Relaxed surfaces of Sc2MnFe3 (R-3m)

Miller indices refer to the conventional cell with roughly a = 5.0 Å, c = 12.3 Å. A slab's termination, or an adsorbate's site, needn't be the most stable one. Unless it was free, the lattice is the bulk crystal's, which may come from another functional.

A (0001) slab (24 Fe, 8 Mn and 16 Sc atoms, net moment 3 μB), relaxed in r2SCAN with the first 22 atoms held:
48
Lattice="5.0283 0 0 0 8.7093 0 0 0 31.2581" pbc="T T F"
Sc 0 2.903 12.105
Sc 2.514 7.258 12.105
Fe 1.28 0.739 13.555
Fe 3.748 0.739 13.555
Fe 2.514 2.877 13.555
Fe 1.234 5.094 13.555
Fe 3.794 5.094 13.555
Fe 0 7.231 13.555
Sc 0 2.903 15.128
Sc 2.514 7.258 15.128
Mn 0 0 15.629
Mn 2.514 4.355 15.629
Sc 2.514 1.452 16.195
Sc 0 5.806 16.195
Fe 0 1.425 17.645
Fe 1.28 3.642 17.645
Fe 3.748 3.642 17.645
Fe 2.514 5.78 17.645
Fe 1.234 7.997 17.645
Fe 3.794 7.997 17.645
Sc 2.514 1.452 19.218
Sc 0 5.806 19.218
Mn 2.514 7.222 7.342
Sc 0 0.117 8.064
Sc 2.514 4.249 8.076
Fe 1.292 6.54 9.428
Fe 3.736 6.54 9.428
Fe 2.514 8.668 9.406
Fe 1.202 2.22 9.509
Fe 3.826 2.22 9.509
Fe 0 4.29 9.465
Sc 0 0.001 11.014
Sc 2.514 4.355 11.024
Mn 2.514 1.451 11.525
Mn 0 5.809 11.519
Mn 0 2.915 19.714
Mn 2.514 7.256 19.751
Sc 2.514 4.356 20.294
Sc 0 8.707 20.281
Fe 2.514 0.035 21.729
Fe 1.264 2.159 21.673
Fe 3.764 2.159 21.673
Fe 0 4.33 21.798
Fe 1.257 6.539 21.786
Fe 3.772 6.539 21.786
Sc 0 0.232 23.216
Sc 2.514 4.072 23.23
Mn 0 5.877 23.86

A (0001) slab (12 Fe, 4 Mn and 8 Sc atoms, net moment 2 μB), relaxed in r2SCAN with the first 10 atoms held:
24
Lattice="5.0283 0 0 -2.5142 4.3547 0 0 0 30.6923" pbc="T T F"
Fe 0 1.425 12.989
Fe -1.28 3.642 12.989
Fe 1.28 3.642 12.989
Sc 2.514 1.452 14.562
Mn 0 2.903 15.063
Sc 0 0 15.629
Fe -1.234 2.191 17.079
Fe 1.234 2.191 17.079
Fe 0 4.328 17.079
Sc 0 0 18.652
Sc 0 2.903 7.507
Fe 1.321 0.763 8.892
Fe 3.707 0.763 8.892
Fe 2.514 2.829 8.892
Sc 0 2.903 10.445
Mn 0 0 10.949
Sc 2.514 1.452 11.548
Mn 2.514 1.452 19.158
Sc 0 2.903 19.704
Fe 1.262 0.729 21.173
Fe 3.766 0.729 21.173
Fe 2.514 2.897 21.173
Sc 0 2.903 22.617
Mn 0 0 23.244

A (10-11) slab (18 Fe, 6 Mn and 12 Sc atoms, net moment 0.3 μB), relaxed in r2SCAN with the first 14 atoms held:
36
Lattice="5.0283 0 0 0 8.679 0 0 0 27.2115" pbc="T T F"
Fe 2.514 0 11.554
Fe 0 4.34 11.554
Sc 2.514 2.964 12.014
Sc 0 7.304 12.014
Fe 1.28 0.715 13.568
Fe 3.748 0.715 13.568
Mn 0 2.917 13.571
Fe 1.234 5.055 13.568
Fe 3.794 5.055 13.568
Mn 2.514 7.256 13.571
Sc 2.514 2.93 15.107
Sc 0 7.27 15.107
Fe 0 1.457 15.658
Fe 2.514 5.796 15.658
Fe 2.514 3.072 7.546
Sc 0 1.549 7.937
Sc 2.514 6.007 8.024
Mn 2.514 1.424 9.305
Mn 0 5.812 9.421
Fe 1.274 3.619 9.485
Fe 3.754 3.619 9.485
Fe 1.245 7.941 9.559
Fe 3.784 7.941 9.559
Sc 0 1.469 10.965
Sc 2.514 5.813 11.007
Sc 2.514 0.077 16.123
Sc 0 4.395 16.142
Fe 1.284 6.526 17.584
Fe 3.744 6.526 17.584
Fe 1.23 2.161 17.677
Fe 3.798 2.161 17.677
Mn 0 8.67 17.71
Mn 2.514 4.403 17.763
Sc 2.514 0.051 19.126
Sc 0 4.397 19.155
Fe 2.514 2.802 19.565

A (02-21) slab (36 Fe, 12 Mn and 24 Sc atoms, net moment 1.4 μB), relaxed in r2SCAN with the first 26 atoms held:
72
Lattice="8.679 0 0 2.9133 9.6255 0 0 0 27.763" pbc="T T F"
Mn 4.343 3.939 11.738
Mn 5.8 8.752 11.738
Sc 8.73 2.611 12.551
Sc 10.187 7.424 12.551
Fe 5.766 2.219 12.792
Fe 2.141 4.605 12.83
Fe 6.481 4.582 12.792
Fe 7.222 7.032 12.792
Fe 3.598 9.418 12.83
Fe 7.938 9.394 12.792
Sc 2.9 1.749 13.079
Sc 4.357 6.562 13.079
Mn 7.226 0.44 13.882
Mn 8.682 5.253 13.882
Sc 4.391 3.925 14.695
Sc 5.847 8.737 14.695
Fe 0.685 1.082 14.935
Fe 1.426 3.532 14.935
Fe 2.141 5.895 14.935
Fe 2.883 8.345 14.935
Fe 5.024 1.106 14.974
Fe 6.481 5.919 14.974
Sc 7.239 3.063 15.223
Sc 8.696 7.875 15.223
Mn 2.886 1.753 16.025
Mn 4.343 6.566 16.025
Mn 4.326 1.316 7.347
Sc 0.073 0.018 8.226
Sc 1.505 4.759 8.246
Fe 6.43 1.941 8.644
Fe 3.688 6.768 8.646
Fe 8.654 9.261 8.636
Fe 2.242 1.944 8.672
Sc 4.421 3.94 8.729
Fe 7.214 4.447 8.665
Fe 7.918 6.735 8.658
Sc 5.867 8.702 8.723
Mn 8.693 2.614 9.503
Mn 10.161 7.439 9.49
Sc 4.349 1.307 10.389
Sc 5.818 6.124 10.445
Fe 1.409 0.883 10.629
Fe 2.139 3.294 10.627
Fe 2.874 5.703 10.613
Fe 3.599 8.1 10.616
Fe 6.448 3.315 10.66
Fe 7.909 8.103 10.658
Sc 7.224 0.441 10.906
Sc 8.695 5.249 10.928
Sc 7.231 0.44 16.839
Sc 8.682 5.251 16.842
Fe 4.307 0.046 17.109
Fe 5.009 2.379 17.117
Fe 9.37 2.429 17.109
Fe 5.752 4.872 17.113
Fe 6.462 7.201 17.105
Fe 10.815 7.223 17.105
Sc 2.885 4.378 17.34
Sc 4.346 9.195 17.363
Mn 7.217 3.076 18.223
Mn 8.656 7.883 18.219
Sc 2.912 1.757 19.007
Sc 4.346 6.554 19.001
Fe 8.676 1.288 19.089
Fe 5.042 3.73 19.101
Fe 9.406 3.746 19.128
Fe 10.115 6.111 19.121
Fe 6.43 8.559 19.135
Fe 10.872 8.555 19.082
Sc 7.275 5.703 19.544
Sc 5.855 0.831 19.563
Mn 4.303 9.208 20.395

A (01-15) slab (30 Fe, 10 Mn and 20 Sc atoms), relaxed in r2SCAN with the first 24 atoms held:
60
Lattice="5.0283 0 0 0 16.6613 0 0 0 24.8083" pbc="T T F"
Sc 0 5.338 10.449
Sc 2.514 13.669 10.449
Fe 1.234 7.958 10.637
Fe 3.794 7.958 10.637
Fe 1.28 16.289 10.637
Fe 3.748 16.289 10.637
Mn 2.514 3.796 10.669
Mn 0 12.126 10.669
Sc 0 2.285 10.945
Sc 2.514 10.616 10.945
Fe 2.514 6.027 11.725
Fe 0 14.357 11.725
Sc 2.514 1.544 12.587
Sc 0 9.875 12.587
Mn 0 0.002 12.807
Fe 1.28 4.164 12.775
Fe 3.748 4.164 12.775
Mn 2.514 8.332 12.807
Fe 1.234 12.495 12.775
Fe 3.794 12.495 12.775
Sc 0 6.822 13.083
Sc 2.514 15.153 13.083
Fe 0 2.233 13.863
Fe 2.514 10.564 13.863
Fe 0 5.155 7.61
Fe 2.514 13.485 7.61
Sc 0 0.883 8.295
Sc 2.514 9.213 8.295
Mn 0 7.586 8.462
Mn 2.514 15.917 8.462
Fe 1.196 3.418 8.609
Fe 3.832 3.418 8.609
Fe 1.318 11.748 8.609
Fe 3.71 11.748 8.609
Sc 2.514 5.994 8.757
Sc 0 14.325 8.757
Fe 2.514 1.475 9.633
Fe 0 9.806 9.633
Sc 2.514 6.087 14.664
Sc 0 14.418 14.664
Fe 1.224 0.385 14.964
Fe 3.804 0.385 14.964
Mn 0 4.538 14.966
Fe 1.29 8.716 14.964
Fe 3.738 8.716 14.964
Mn 2.514 12.869 14.966
Sc 2.514 3.046 15.159
Sc 0 11.377 15.159
Fe 0 6.822 16.003
Fe 2.514 15.153 16.003
Sc 0 2.264 16.745
Sc 2.514 10.594 16.745
Fe 1.308 4.955 16.973
Fe 3.721 4.955 16.973
Fe 1.206 13.286 16.973
Fe 3.822 13.286 16.973
Mn 2.514 0.772 17.175
Mn 0 9.103 17.175
Sc 2.514 7.417 17.359
Sc 0 15.747 17.359

A (01-12) slab (18 Fe, 6 Mn and 12 Sc atoms), relaxed in r2SCAN with the first 12 atoms held:
36
Lattice="5.0283 0 0 0 10.0304 0 0 0 24.6058" pbc="T T F"
Sc 2.514 1.305 11.001
Sc 2.514 6.32 11.001
Mn 0 0.003 11.857
Fe 0 2.472 11.862
Mn 0 5.018 11.857
Fe 0 7.487 11.862
Sc 2.514 3.77 12.751
Sc 2.514 8.785 12.751
Fe 1.234 1.234 13.605
Fe 3.794 1.234 13.605
Fe 1.234 6.249 13.605
Fe 3.794 6.249 13.605
Sc 0 4.01 7.496
Sc 0 9.025 7.496
Mn 2.514 2.451 8.14
Mn 2.514 7.466 8.14
Fe 2.514 5 8.464
Fe 2.514 10.015 8.464
Sc 0 1.348 9.286
Sc 0 6.363 9.286
Fe 1.27 3.749 10.005
Fe 3.758 3.749 10.005
Fe 1.27 8.764 10.005
Fe 3.758 8.764 10.005
Sc 0 3.79 14.539
Sc 0 8.805 14.539
Mn 2.514 2.481 15.437
Fe 2.514 4.96 15.357
Mn 2.514 7.497 15.437
Fe 2.514 9.975 15.357
Sc 0 1.264 16.406
Sc 0 6.279 16.406
Fe 1.189 3.802 17.024
Fe 3.84 3.802 17.024
Fe 1.189 8.817 17.024
Fe 3.84 8.817 17.024

A (11-23) slab (30 Fe, 10 Mn and 20 Sc atoms), relaxed in r2SCAN with the first 22 atoms held:
60
Lattice="8.7093 0 0 -2.9031 9.6011 0 0 0 24.7852" pbc="T T F"
Fe -0.026 3.887 10.91
Fe -1.478 8.688 10.91
Sc 5.806 0.427 11.734
Sc 4.355 5.227 11.734
Mn 2.903 0.854 11.996
Fe 2.191 3.217 12
Fe 6.545 3.241 11.961
Mn 1.452 5.654 11.996
Fe 0.739 8.018 12
Fe 5.094 8.042 11.961
Sc 0 1.336 12.292
Sc -1.452 6.136 12.292
Fe 4.328 2.571 13.052
Fe 2.877 7.371 13.052
Sc 0 3.911 13.875
Sc -1.452 8.711 13.875
Fe 2.191 1.924 14.103
Fe 6.545 1.9 14.142
Mn 5.806 4.337 14.138
Fe 0.739 6.725 14.103
Fe 5.094 6.701 14.142
Mn 4.355 9.138 14.138
Sc 5.745 3.054 7.452
Sc 4.293 7.854 7.452
Mn 2.86 3.467 7.599
Mn 1.409 8.268 7.599
Fe 7.927 1.02 7.838
Fe 6.476 5.82 7.838
Fe 3.641 1.103 7.91
Fe 2.189 5.904 7.91
Sc -0.02 4.048 8.007
Sc -1.471 8.849 8.007
Fe 5.759 0.372 8.752
Fe 4.307 5.172 8.752
Sc 1.448 1.781 9.64
Sc -0.003 6.582 9.64
Mn 7.265 2.192 9.81
Fe 2.153 4.548 9.801
Fe 6.538 4.518 9.83
Mn 5.813 6.993 9.81
Fe 0.701 9.348 9.801
Fe 5.086 9.318 9.83
Sc 4.359 2.642 10.133
Sc 2.907 7.443 10.133
Sc 2.901 4.799 14.416
Sc 1.45 9.599 14.416
Fe -0.007 1.267 15.156
Fe -1.458 6.067 15.156
Sc 4.329 2.59 16.037
Sc 2.878 7.391 16.037
Fe 2.204 0.567 16.148
Fe 0.752 5.368 16.148
Fe 6.504 0.657 16.187
Fe 5.053 5.457 16.187
Mn 1.438 2.983 16.386
Mn -0.014 7.783 16.386
Sc 7.262 3.559 16.55
Sc 5.81 8.36 16.55
Fe 4.392 0.062 17.158
Fe 2.94 4.862 17.158

A (10-14) slab (30 Fe, 10 Mn and 20 Sc atoms), relaxed in r2SCAN with the first 24 atoms held:
60
Lattice="5.0283 0 0 0 14.2037 0 0 0 26.2003" pbc="T T F"
Fe 1.234 1.764 11.228
Fe 3.794 1.764 11.228
Sc 0 4.461 11.203
Sc 2.514 6.262 11.167
Fe 1.234 8.866 11.228
Fe 3.794 8.866 11.228
Sc 0 11.563 11.203
Sc 2.514 13.364 11.167
Mn 0 0.021 12.465
Fe 2.514 3.576 12.504
Mn 0 7.123 12.465
Fe 2.514 10.678 12.504
Sc 2.514 0.919 13.711
Sc 0 2.72 13.674
Fe 1.28 5.324 13.735
Fe 3.748 5.324 13.735
Sc 2.514 8.021 13.711
Sc 0 9.822 13.674
Fe 1.28 12.426 13.735
Fe 3.748 12.426 13.735
Fe 0 0.035 15.012
Mn 2.514 3.581 14.973
Fe 0 7.137 15.012
Mn 2.514 10.683 14.973
Mn 0 6.871 7.305
Mn 0 13.973 7.305
Fe 2.514 3.595 7.603
Fe 2.514 10.697 7.603
Sc 0 2.741 8.647
Sc 0 9.843 8.647
Sc 2.514 0.856 8.695
Sc 2.514 7.958 8.695
Fe 1.275 5.332 8.816
Fe 3.753 5.332 8.816
Fe 1.275 12.434 8.816
Fe 3.753 12.434 8.816
Mn 2.514 3.516 9.94
Mn 2.514 10.618 9.94
Fe 0 0.067 9.961
Fe 0 7.169 9.961
Sc 0 4.47 16.203
Sc 2.514 6.271 16.162
Sc 0 11.572 16.203
Sc 2.514 13.373 16.162
Fe 1.234 1.779 16.286
Fe 3.795 1.779 16.286
Fe 1.234 8.881 16.286
Fe 3.795 8.881 16.286
Fe 2.514 3.582 17.54
Fe 2.514 10.684 17.54
Mn 0 0.045 17.557
Mn 0 7.147 17.557
Fe 1.291 5.281 18.608
Fe 3.737 5.281 18.608
Fe 1.291 12.382 18.608
Fe 3.737 12.382 18.608
Sc 2.514 0.853 18.658
Sc 0 2.799 18.68
Sc 2.514 7.955 18.658
Sc 0 9.901 18.68

A (11-20) slab (30 Fe, 10 Mn and 20 Sc atoms), relaxed in r2SCAN with the first 24 atoms held:
60
Lattice="8.7093 0 0 -2.9031 8.179 0 0 0 26.2366" pbc="T T F"
Mn 4.355 0.004 11.244
Sc 1.452 0.57 11.244
Fe 5.78 2.019 11.244
Sc 1.452 3.592 11.244
Mn -1.452 4.093 11.244
Sc 4.355 4.659 11.244
Fe -0.026 6.109 11.244
Sc 4.355 7.682 11.244
Fe -0.713 2.019 12.524
Fe 3.642 2.019 12.478
Fe -2.164 6.109 12.478
Fe 2.191 6.109 12.524
Mn 0 0.004 13.758
Sc 5.806 0.57 13.758
Fe 1.425 2.019 13.758
Sc 5.806 3.592 13.758
Mn 2.903 4.093 13.758
Sc 0 4.659 13.758
Fe 4.328 6.109 13.758
Sc 0 7.682 13.758
Fe -0.713 2.019 14.993
Fe 3.642 2.019 15.038
Fe -2.164 6.109 15.038
Fe 2.191 6.109 14.993
Fe 3.574 1.944 7.607
Fe -0.704 2.143 7.62
Fe 6.477 6.033 7.607
Fe 2.199 6.232 7.62
Mn 0.001 0.02 8.653
Sc 5.83 0.522 8.704
Sc 5.763 3.579 8.701
Mn 2.904 4.11 8.653
Sc 0.024 4.611 8.704
Sc -0.044 7.669 8.701
Fe 1.431 2.023 8.83
Fe 4.334 6.112 8.83
Fe 7.974 2.032 9.949
Fe 2.167 6.121 9.949
Fe 3.657 2.003 9.977
Fe -2.149 6.092 9.977
Sc 1.441 0.548 16.252
Fe 5.782 2.031 16.31
Sc 1.46 3.558 16.252
Mn -1.449 4.081 16.286
Sc 4.344 4.637 16.252
Fe -0.025 6.12 16.31
Sc 4.363 7.647 16.252
Mn 1.454 8.17 16.286
Fe 3.677 2.025 17.498
Fe 7.99 2.006 17.538
Fe -2.13 6.115 17.498
Fe 2.184 6.096 17.538
Sc 5.847 0.521 18.642
Fe 1.462 1.994 18.551
Sc 0.041 4.611 18.642
Fe 4.365 6.084 18.551
Sc 5.744 3.674 18.718
Sc -0.063 7.763 18.718
Mn 2.89 4.068 18.888
Mn 5.793 8.158 18.888

A (10-17) slab (42 Fe, 14 Mn and 28 Sc atoms), relaxed in r2SCAN with the first 30 atoms held:
84
Lattice="5.0283 0 0 0 21.906 0 0 0 25.9906" pbc="T T F"
Mn 2.514 5.207 11.478
Fe 1.234 10.661 11.5
Fe 3.794 10.661 11.5
Mn 0 16.16 11.478
Fe 1.28 21.614 11.5
Fe 3.748 21.614 11.5
Sc 2.514 8.112 12.037
Sc 0 19.065 12.037
Fe 0 1.764 12.328
Fe 2.514 12.717 12.328
Sc 0 6.367 12.485
Sc 2.514 17.32 12.485
Fe 1.234 3.748 13.126
Fe 3.794 3.748 13.126
Mn 0 9.247 13.104
Fe 1.28 14.701 13.126
Fe 3.748 14.701 13.126
Mn 2.514 20.2 13.104
Sc 2.514 1.199 13.663
Sc 0 12.152 13.663
Fe 2.514 5.804 13.954
Fe 0 16.757 13.954
Sc 2.514 10.407 14.11
Sc 0 21.36 14.11
Mn 0 2.334 14.73
Mn 2.514 13.287 14.73
Fe 1.28 7.787 14.752
Fe 3.748 7.787 14.752
Fe 1.234 18.74 14.752
Fe 3.794 18.74 14.752
Fe 0 0.635 7.532
Fe 2.514 11.588 7.532
Sc 0 5.027 7.645
Sc 2.514 15.98 7.645
Mn 0 8.077 8.114
Mn 2.514 19.03 8.114
Fe 1.24 2.628 8.354
Fe 3.788 2.628 8.354
Fe 1.274 13.581 8.354
Fe 3.755 13.581 8.354
Sc 2.514 0.09 8.808
Sc 0 11.043 8.808
Fe 2.514 4.575 9.086
Fe 0 15.528 9.086
Sc 2.514 9.222 9.261
Sc 0 20.175 9.261
Fe 1.251 6.616 9.841
Fe 3.777 6.616 9.841
Fe 1.263 17.569 9.841
Fe 3.766 17.569 9.841
Mn 0 1.132 9.858
Mn 2.514 12.085 9.858
Sc 0 4.08 10.448
Sc 2.514 15.033 10.448
Fe 0 8.706 10.65
Fe 2.514 19.659 10.65
Sc 2.514 2.333 10.888
Sc 0 13.286 10.888
Sc 0 5.245 15.269
Sc 2.514 16.198 15.269
Fe 0 9.819 15.636
Fe 2.514 20.772 15.636
Sc 2.514 3.479 15.717
Sc 0 14.432 15.717
Fe 1.305 0.886 16.374
Fe 3.724 0.886 16.374
Mn 2.514 6.393 16.403
Fe 1.209 11.839 16.374
Fe 3.819 11.839 16.374
Mn 0 17.346 16.403
Sc 2.514 9.358 16.885
Sc 0 20.311 16.885
Fe 0 2.945 17.152
Fe 2.514 13.898 17.152
Sc 0 7.436 17.371
Sc 2.514 18.389 17.371
Fe 1.24 4.779 17.866
Fe 3.788 4.779 17.866
Fe 1.274 15.732 17.866
Fe 3.754 15.732 17.866
Mn 0 10.391 18.055
Mn 2.514 21.344 18.055
Sc 2.514 2.369 18.482
Sc 0 13.322 18.482

A (21-31) slab (42 Fe, 14 Mn and 28 Sc atoms), relaxed in r2SCAN with the first 30 atoms held:
84
Lattice="10.0304 0 0 2.4681 10.9454 0 0 0 26.1065" pbc="T T F"
Mn 2.497 5.191 11.332
Fe 4.966 5.195 11.331
Mn 7.513 5.191 11.332
Fe 9.981 5.195 11.331
Fe 6.223 10.642 11.36
Fe 11.238 10.642 11.36
Sc 3.77 2.604 11.942
Sc 8.785 2.604 11.942
Fe 3.729 7.175 12.131
Fe 8.744 7.175 12.131
Sc 1.305 0.901 12.344
Sc 6.32 0.901 12.344
Fe 1.234 3.73 12.991
Fe 6.249 3.73 12.991
Fe 2.445 9.229 12.962
Mn 4.992 9.224 12.963
Fe 7.461 9.229 12.962
Mn 10.007 9.224 12.963
Sc 6.264 6.638 13.573
Sc 11.279 6.638 13.573
Fe 3.755 0.263 13.763
Fe 8.77 0.263 13.763
Sc 3.799 4.935 13.975
Sc 8.814 4.935 13.975
Fe 2.472 2.317 14.593
Mn 5.018 2.312 14.594
Fe 7.487 2.317 14.593
Mn 10.033 2.312 14.594
Fe 3.729 7.763 14.623
Fe 8.744 7.763 14.623
Sc 3.891 10.832 7.597
Sc 8.906 10.832 7.597
Mn 4.977 8.096 7.976
Mn 9.992 8.096 7.976
Fe 1.334 2.72 8.245
Fe 6.349 2.72 8.245
Fe 2.485 8.127 8.298
Fe 7.5 8.127 8.298
Sc 1.303 5.538 8.645
Sc 6.318 5.538 8.645
Fe 6.222 10.057 8.937
Fe 11.237 10.057 8.937
Sc 3.82 3.71 9.059
Sc 8.835 3.71 9.059
Fe 2.465 1.144 9.745
Fe 7.481 1.144 9.745
Mn 4.996 1.167 9.651
Mn 10.012 1.167 9.651
Fe 3.755 6.595 9.743
Fe 8.77 6.595 9.743
Sc 3.724 9.518 10.31
Sc 8.739 9.518 10.31
Fe 1.231 3.172 10.516
Fe 6.246 3.172 10.516
Sc 6.275 7.795 10.712
Sc 11.29 7.795 10.712
Sc 3.725 10.672 15.187
Sc 8.741 10.672 15.187
Fe 1.234 4.284 15.422
Fe 6.249 4.284 15.422
Sc 6.264 8.957 15.603
Sc 11.279 8.957 15.603
Fe 4.988 6.396 16.214
Fe 10.003 6.396 16.214
Fe 3.727 0.867 16.266
Fe 8.743 0.867 16.266
Mn 2.524 6.351 16.281
Mn 7.539 6.351 16.281
Sc 3.753 3.818 16.889
Sc 8.768 3.818 16.889
Fe 3.732 8.359 16.957
Fe 8.747 8.359 16.957
Sc 1.279 2.022 17.259
Sc 6.294 2.022 17.259
Fe 1.155 4.888 17.711
Fe 6.17 4.888 17.711
Fe 2.415 10.339 17.725
Fe 7.431 10.339 17.725
Mn 4.946 10.336 17.957
Mn 9.961 10.336 17.957
Sc 6.354 7.819 18.372
Sc 11.369 7.819 18.372
Fe 3.847 1.44 18.507
Fe 8.862 1.44 18.507

A (20-25) slab (24 Fe, 8 Mn and 16 Sc atoms, net moment 0.2 μB), relaxed in r2SCAN with the first 18 atoms held:
48
Lattice="5.0283 0 0 -2.5142 10.9349 0 0 0 27.7614" pbc="T T F"
Sc 2.514 6.372 11.958
Mn 2.514 1.761 12.168
Sc 0 8.134 12.336
Fe 0 5.213 13.022
Fe -1.28 10.654 12.992
Fe 1.28 10.654 12.992
Sc 0 2.35 13.587
Mn 2.514 8.674 13.797
Sc 2.514 4.111 13.964
Fe -1.234 6.632 14.621
Fe 1.234 6.632 14.621
Fe 2.514 1.191 14.65
Sc 0 9.263 15.215
Mn 0 4.651 15.426
Sc 0 0.089 15.593
Fe 1.28 2.61 16.249
Fe 3.748 2.61 16.249
Fe 2.514 8.103 16.279
Sc 0 9.297 7.585
Fe 1.287 0.835 8.204
Fe 3.741 0.835 8.204
Fe 0 6.34 8.261
Sc 0 3.433 8.662
Mn 2.514 9.788 8.934
Sc 2.514 5.306 9.098
Fe 2.514 2.369 9.736
Fe -1.229 7.794 9.778
Fe 1.229 7.794 9.778
Sc 0 10.399 10.349
Mn 0 5.758 10.508
Sc 0 1.21 10.699
Fe 1.276 3.752 11.331
Fe 3.753 3.752 11.331
Fe 2.514 9.226 11.418
Sc 2.514 5.239 16.82
Mn 2.514 0.671 17.074
Sc 0 7.001 17.219
Fe 0 4.022 17.935
Fe -1.272 9.497 17.87
Fe 1.272 9.497 17.87
Sc 0 1.117 18.508
Mn 2.514 7.537 18.723
Sc 2.514 3.051 18.871
Fe 0 10.92 19.315
Fe -1.203 5.532 19.353
Fe 1.203 5.532 19.353
Sc 0 8.196 19.999
Mn 0 3.606 20.46

A (12-32) slab (42 Fe, 14 Mn and 28 Sc atoms), relaxed in r2SCAN with the first 30 atoms held:
84
Lattice="8.679 0 0 -2.9133 12.9809 0 0 0 25.6277" pbc="T T F"
Fe -0.772 6.148 11.041
Fe 3.568 6.184 11.012
Fe 2.111 12.639 11.041
Fe -2.228 12.674 11.012
Sc 2.934 1.632 11.436
Sc 5.817 8.123 11.436
Fe -0.03 1.923 11.792
Mn 5.769 5.19 11.819
Fe 2.853 8.414 11.792
Mn -0.027 11.681 11.819
Sc 5.783 2.272 12.219
Sc -0.013 8.762 12.219
Fe -0.772 4.236 12.601
Fe 3.568 4.201 12.63
Fe -2.228 10.691 12.63
Fe 2.111 10.726 12.601
Sc 1.477 6.175 13.025
Sc 4.36 12.665 13.025
Mn 1.43 3.243 13.409
Fe 7.192 6.466 13.382
Mn 4.313 9.733 13.409
Fe 1.396 12.956 13.382
Sc 1.443 0.324 13.809
Sc 4.326 6.814 13.809
Fe 3.568 2.288 14.191
Fe 7.907 2.253 14.22
Fe 2.111 8.743 14.22
Fe 6.451 8.779 14.191
Sc 5.817 4.227 14.615
Sc 0.021 10.718 14.615
Sc 6.928 1.576 7.556
Sc 1.131 8.066 7.556
Fe 0.496 3.625 8.009
Fe 3.379 10.116 8.009
Fe 5.104 3.644 8.063
Fe -0.692 10.135 8.063
Sc 2.905 5.506 8.309
Sc 5.788 11.997 8.309
Mn 2.846 2.612 8.505
Mn 5.728 9.103 8.505
Fe 0.05 5.815 8.75
Fe 2.933 12.305 8.75
Sc 5.905 6.21 8.947
Sc 0.108 12.7 8.947
Fe 0.636 1.607 9.418
Fe 5.006 1.648 9.435
Fe -0.79 8.139 9.435
Fe 3.519 8.097 9.418
Sc 7.221 3.575 9.872
Sc 1.425 10.065 9.872
Mn 7.235 0.636 10.235
Fe 4.286 3.902 10.204
Mn 1.439 7.126 10.235
Fe -1.51 10.393 10.204
Sc 1.419 4.194 10.638
Sc 4.302 10.684 10.638
Mn 5.761 1.303 15.003
Fe 2.85 4.486 14.992
Mn -0.035 7.794 15.003
Fe 5.733 10.976 14.992
Sc -0.016 4.841 15.395
Sc 2.867 11.332 15.395
Fe 7.9 0.327 15.742
Fe 2.104 6.817 15.742
Fe 3.603 0.327 15.822
Fe 6.486 6.817 15.822
Sc 1.451 2.233 16.242
Sc 4.334 8.724 16.242
Fe 7.182 2.571 16.513
Fe 1.386 9.062 16.513
Mn 4.299 5.842 16.675
Mn -1.497 12.332 16.675
Sc 4.351 2.978 17.07
Sc -1.445 9.469 17.07
Fe 2.033 4.851 17.232
Fe 4.916 11.341 17.232
Fe 6.544 4.892 17.252
Fe 0.748 11.382 17.252
Sc 5.917 0.342 17.767
Sc 0.121 6.833 17.767
Fe 3.101 0.62 18.063
Fe 5.984 7.11 18.063
Mn -0.058 3.811 18.249
Mn 2.825 10.301 18.249
